Relaxed structures from a DFT study of anatase TiO2 with 1 Ga for Ti and 1 interstitial H in 8 formula units; lowest arrangement found, stress-free

They can include metastable forms, forms that only their symmetry keeps from distorting, and reference structures, such as a clean host or a free molecule. Many lattices were held, and may come from another functional. Learned potentials proposed many of the starting structures, and made any amorphous part.

A crystal, started in the anatase structure (GaTi7HO16), loosely relaxed in PBEsol with the lattice free:
{"group": "Cm", "cell": {"a": 7.486, "b": 7.597, "c": 9.609, "beta": 90.03}, "sites": [["Ga", "2a", 0.2525, 0, 0.7533], ["H", "2a", 0.4409, 0, 0.5333], ["O", "2a", 0.0005, 0, 0.2045], ["O", "2a", 0.002, 0.5, 0.7975], ["O", "2a", 0.21, 0.5, 0.5358], ["O", "2a", 0.2508, 0, 0.9618], ["O", "2a", 0.2515, 0.5, 0.9557], ["O", "2a", 0.3083, 0, 0.533], ["O", "2a", 0.4996, 0.5, 0.7912], ["O", "2a", 0.4998, 0, 0.2112], ["O", "4b", 0.0011, 0.2187, 0.458], ["O", "4b", 0.0013, 0.2504, 0.044], ["O", "4b", 0.2489, 0.252, 0.6982], ["O", "4b", 0.2504, 0.2511, 0.2918], ["Ti", "2a", 0.004, 0, 0.9988], ["Ti", "2a", 0.2498, 0.5, 0.7537], ["Ti", "2a", 0.4993, 0, 0.0017], ["Ti", "4b", 0.0001, 0.2478, 0.2454], ["Ti", "4b", 0.2438, 0.2609, 0.4991]]}

A crystal, started in the anatase structure (1 Ga, 1 H, 16 O and 7 Ti atoms), relaxed in PBEsol with the lattice free:
25
Lattice="3.7608 3.771 -0.0125 3.7567 -3.7668 -0.0115 0.0298 0.0013 -9.6316" pbc="T T T"
Ti 3.807 -3.657 -9.585
Ti 3.778 0.107 -9.615
O 3.797 -1.781 -9.221
O 3.787 1.991 -9.218
O 3.843 0.105 -7.679
O 3.772 -3.66 -7.616
Ti 3.813 -1.764 -7.205
Ti 3.792 1.968 -7.217
O 5.689 -1.805 -6.827
O 1.923 -1.722 -6.816
O 3.79 -1.567 -5.242
O 3.848 1.746 -5.24
Ga 5.684 -1.807 -4.837
Ti 1.91 -1.667 -4.839
O 6.126 0.103 -4.467
H 7.12 0.105 -4.511
O 1.63 0.107 -4.376
O 1.869 -1.801 -2.857
O 5.621 -1.75 -2.829
Ti 1.854 0.099 -2.383
Ti 5.629 0.076 -2.33
O 3.746 0.117 -2.01
O 3.765 -3.658 -1.945
O 1.886 0.093 -0.396
O 5.639 0.1 -0.426

A crystal, started in the anatase structure (1 Ga, 1 H, 16 O and 7 Ti atoms), relaxed in r2SCAN+rVV10 with the lattice free:
25
Lattice="3.7673 3.7756 -0.0105 3.7659 -3.7743 -0.0125 0.0287 -0.0025 -9.5826" pbc="T T T"
Ti 3.786 0.102 -9.564
Ti 3.816 -3.669 -9.535
O 3.806 -1.789 -9.179
O 3.795 1.99 -9.174
O 3.772 -3.671 -7.566
O 3.862 0.1 -7.629
Ti 3.825 -1.772 -7.163
Ti 3.798 1.963 -7.173
O 5.702 -1.827 -6.796
O 1.928 -1.719 -6.786
O 3.804 -1.582 -5.203
O 3.852 1.759 -5.197
Ga 5.694 -1.818 -4.813
Ti 1.914 -1.667 -4.814
O 6.113 0.095 -4.467
H 7.091 0.101 -4.514
O 1.661 0.107 -4.362
O 1.88 -1.806 -2.834
O 5.637 -1.756 -2.81
Ti 1.861 0.104 -2.372
Ti 5.643 0.075 -2.318
O 3.757 0.114 -2.006
O 3.776 -3.67 -1.946
O 1.891 0.095 -0.384
O 5.653 0.1 -0.417

A crystal, started in the anatase structure (1 Ga, 1 H, 16 O and 7 Ti atoms), relaxed in LDA with the lattice free:
25
Lattice="3.7271 3.7371 -0.0109 3.7223 -3.7324 -0.0128 0.0293 -0.0023 -9.5511" pbc="T T T"
Ti 3.767 -3.63 -9.506
Ti 3.743 0.102 -9.54
O 3.761 -1.768 -9.144
O 3.747 1.97 -9.141
O 3.806 0.1 -7.615
O 3.738 -3.631 -7.547
Ti 3.757 1.944 -7.153
Ti 3.778 -1.75 -7.146
O 5.635 -1.79 -6.767
O 1.905 -1.714 -6.758
O 3.755 -1.526 -5.192
O 3.809 1.701 -5.19
Ga 5.633 -1.789 -4.796
Ti 1.894 -1.661 -4.8
H 7.106 0.103 -4.459
O 6.103 0.101 -4.424
O 1.564 0.105 -4.347
O 1.852 -1.784 -2.834
O 5.571 -1.738 -2.811
Ti 1.835 0.104 -2.368
Ti 5.58 0.083 -2.322
O 3.711 0.114 -2
O 3.726 -3.626 -1.931
O 1.866 0.093 -0.396
O 5.586 0.103 -0.423
